Relaxed surfaces of FeMn2Ga3 (P4/mmm)

Miller indices refer to the conventional cell with roughly a = 2.7 Å, c = 11.2 Å. A slab's termination, or an adsorbate's site, needn't be the most stable one. Unless it was free, the lattice is the bulk crystal's, which may come from another functional.

A (103) slab (8 Fe, 24 Ga and 16 Mn atoms), relaxed in r2SCAN:
48
Lattice="2.7184 0 0 0 27.5809 0 0 0 20.8838" pbc="T T F"
Ga 1.359 5.279 6.872
Ga 1.359 19.069 6.872
Ga 1.359 0.549 7.03
Mn 0 7.648 7.008
Ga 1.359 9.988 6.964
Ga 1.359 14.34 7.03
Mn 0 21.439 7.008
Ga 1.359 23.779 6.964
Mn 0 2.926 7.063
Mn 0 16.716 7.063
Fe 0 12.116 7.417
Fe 0 25.907 7.417
Ga 1.359 3.721 9.257
Mn 0 5.999 9.254
Ga 1.359 8.344 9.255
Ga 1.359 17.511 9.257
Mn 0 19.79 9.254
Ga 1.359 22.134 9.255
Mn 0 1.403 9.417
Fe 0 10.581 9.402
Ga 1.359 12.892 9.448
Mn 0 15.193 9.417
Fe 0 24.372 9.402
Ga 1.359 26.683 9.448
Ga 1.359 6.651 11.436
Ga 1.359 20.442 11.436
Mn 0 4.35 11.467
Fe 0 8.962 11.482
Mn 0 18.141 11.467
Fe 0 22.752 11.482
Ga 1.359 2.032 11.626
Ga 1.359 11.2 11.629
Mn 0 13.544 11.63
Ga 1.359 15.822 11.626
Ga 1.359 24.99 11.629
Mn 0 27.335 11.63
Fe 0 7.427 13.467
Fe 0 21.217 13.467
Mn 0 2.827 13.821
Mn 0 16.618 13.821
Ga 1.359 5.204 13.854
Ga 1.359 9.555 13.919
Mn 0 11.895 13.876
Ga 1.359 18.994 13.854
Ga 1.359 23.346 13.919
Mn 0 25.685 13.876
Ga 1.359 0.474 14.012
Ga 1.359 14.265 14.012

A (103) slab with H added as an adsorbate (16 Fe, 48 Ga, 1 H and 32 Mn atoms, net moment 0.1 μB), relaxed in r2SCAN with the first 48 atoms held:
97
Lattice="5.4367 0 0 0 27.5809 0 0 0 20.8838" pbc="T T F"
Ga 1.359 5.279 5.622
Ga 4.078 5.279 5.622
Ga 1.359 19.069 5.622
Ga 4.078 19.069 5.622
Ga 1.359 9.988 5.714
Ga 4.078 9.988 5.714
Ga 1.359 23.779 5.714
Ga 4.078 23.779 5.714
Ga 1.359 0.549 5.78
Ga 4.078 0.549 5.78
Mn 0 2.926 5.813
Mn 2.718 2.926 5.813
Mn 0 7.648 5.758
Mn 2.718 7.648 5.758
Ga 1.359 14.34 5.78
Ga 4.078 14.34 5.78
Mn 0 16.716 5.813
Mn 2.718 16.716 5.813
Mn 0 21.439 5.758
Mn 2.718 21.439 5.758
Fe 0 12.116 6.167
Fe 2.718 12.116 6.167
Fe 0 25.907 6.167
Fe 2.718 25.907 6.167
Ga 1.359 3.721 8.007
Ga 4.078 3.721 8.007
Mn 0 5.999 8.004
Mn 2.718 5.999 8.004
Ga 1.359 8.344 8.005
Ga 4.078 8.344 8.005
Ga 1.359 17.511 8.007
Ga 4.078 17.511 8.007
Mn 0 19.79 8.004
Mn 2.718 19.79 8.004
Ga 1.359 22.134 8.005
Ga 4.078 22.134 8.005
Mn 0 1.403 8.167
Mn 2.718 1.403 8.167
Fe 0 10.581 8.152
Fe 2.718 10.581 8.152
Ga 1.359 12.892 8.198
Ga 4.078 12.892 8.198
Mn 0 15.193 8.167
Mn 2.718 15.193 8.167
Fe 0 24.372 8.152
Fe 2.718 24.372 8.152
Ga 1.359 26.683 8.198
Ga 4.078 26.683 8.198
Mn 0.001 4.342 10.218
Mn 2.718 4.341 10.218
Ga 1.359 6.641 10.182
Ga 4.077 6.632 10.173
Fe 2.729 8.954 10.22
Fe 5.426 8.953 10.22
Mn 2.719 18.153 10.215
Mn 5.436 18.153 10.215
Ga 1.359 20.447 10.184
Ga 4.078 20.448 10.185
Fe 0 22.756 10.232
Fe 2.718 22.756 10.232
Ga 1.359 15.853 10.334
Ga 1.359 2.025 10.373
Ga 4.078 2.026 10.372
Ga 1.359 11.204 10.375
Ga 4.078 11.213 10.4
Mn 0.006 13.549 10.407
Mn 2.712 13.549 10.408
Ga 4.078 15.825 10.372
Ga 1.359 24.991 10.381
Ga 4.078 24.991 10.38
Mn 0 27.33 10.377
Mn 2.718 27.33 10.377
Fe 2.736 7.403 12.205
Fe 5.419 7.403 12.205
Fe 2.719 21.222 12.217
Fe 5.436 21.222 12.217
Mn 0 2.812 12.569
Mn 2.718 2.812 12.569
Ga 1.359 5.188 12.603
Ga 4.077 5.18 12.609
Ga 1.359 9.499 12.586
Mn 2.724 16.632 12.556
Mn 5.432 16.632 12.556
Ga 1.359 18.998 12.602
Ga 4.078 19 12.607
Mn 0 25.688 12.628
Mn 2.718 25.688 12.628
Ga 4.078 9.549 12.653
Mn 0.016 11.876 12.658
Mn 2.702 11.876 12.658
Ga 1.359 14.331 12.671
Ga 4.077 14.267 12.749
Ga 1.359 23.35 12.672
Ga 4.078 23.351 12.672
Ga 1.359 0.467 12.76
Ga 4.078 0.466 12.758
H 1.359 12.276 13.729

A (103) slab (16 Fe, 48 Ga and 32 Mn atoms), relaxed in r2SCAN with the first 48 atoms held:
96
Lattice="5.4367 0 0 0 27.5809 0 0 0 20.8838" pbc="T T F"
Ga 1.359 5.279 5.622
Ga 4.078 5.279 5.622
Ga 1.359 19.069 5.622
Ga 4.078 19.069 5.622
Ga 1.359 9.988 5.714
Ga 4.078 9.988 5.714
Ga 1.359 23.779 5.714
Ga 4.078 23.779 5.714
Ga 1.359 0.549 5.78
Ga 4.078 0.549 5.78
Mn 0 2.926 5.813
Mn 2.718 2.926 5.813
Mn 0 7.648 5.758
Mn 2.718 7.648 5.758
Ga 1.359 14.34 5.78
Ga 4.078 14.34 5.78
Mn 0 16.716 5.813
Mn 2.718 16.716 5.813
Mn 0 21.439 5.758
Mn 2.718 21.439 5.758
Fe 0 12.116 6.167
Fe 2.718 12.116 6.167
Fe 0 25.907 6.167
Fe 2.718 25.907 6.167
Ga 1.359 3.721 8.007
Ga 4.078 3.721 8.007
Mn 0 5.999 8.004
Mn 2.718 5.999 8.004
Ga 1.359 8.344 8.005
Ga 4.078 8.344 8.005
Ga 1.359 17.511 8.007
Ga 4.078 17.511 8.007
Mn 0 19.79 8.004
Mn 2.718 19.79 8.004
Ga 1.359 22.134 8.005
Ga 4.078 22.134 8.005
Mn 0 1.403 8.167
Mn 2.718 1.403 8.167
Fe 0 10.581 8.152
Fe 2.718 10.581 8.152
Ga 1.359 12.892 8.198
Ga 4.078 12.892 8.198
Mn 0 15.193 8.167
Mn 2.718 15.193 8.167
Fe 0 24.372 8.152
Fe 2.718 24.372 8.152
Ga 1.359 26.683 8.198
Ga 4.078 26.683 8.198
Mn 0 4.349 10.218
Mn 2.718 4.348 10.218
Ga 1.359 6.649 10.186
Ga 4.077 6.647 10.185
Fe 2.721 8.961 10.233
Fe 5.434 8.961 10.233
Mn 0 18.138 10.216
Mn 2.719 18.138 10.216
Ga 1.359 20.438 10.185
Ga 4.078 20.439 10.185
Fe 0 22.751 10.232
Fe 2.718 22.751 10.232
Ga 1.359 2.029 10.371
Ga 4.078 2.029 10.371
Ga 1.359 11.2 10.381
Ga 4.078 11.2 10.38
Mn 0 13.54 10.376
Mn 2.718 13.54 10.376
Ga 1.359 15.82 10.372
Ga 4.078 15.819 10.372
Ga 1.359 24.99 10.38
Ga 4.078 24.99 10.38
Mn 0 27.332 10.377
Mn 2.718 27.332 10.377
Fe 2.719 7.427 12.217
Fe 5.436 7.427 12.217
Fe 0 21.218 12.216
Fe 2.718 21.218 12.216
Mn 0 2.82 12.565
Mn 2.719 2.82 12.565
Ga 1.359 5.198 12.603
Ga 4.077 5.198 12.605
Mn 0 11.9 12.632
Mn 2.719 11.9 12.632
Mn 0 16.615 12.566
Mn 2.718 16.615 12.566
Ga 1.359 18.993 12.605
Ga 4.078 18.993 12.604
Mn 0 25.689 12.626
Mn 2.718 25.689 12.626
Ga 1.359 9.558 12.671
Ga 4.078 9.559 12.67
Ga 1.359 23.349 12.669
Ga 4.078 23.349 12.669
Ga 1.359 0.471 12.756
Ga 4.078 0.471 12.756
Ga 1.359 14.269 12.758
Ga 4.077 14.266 12.76
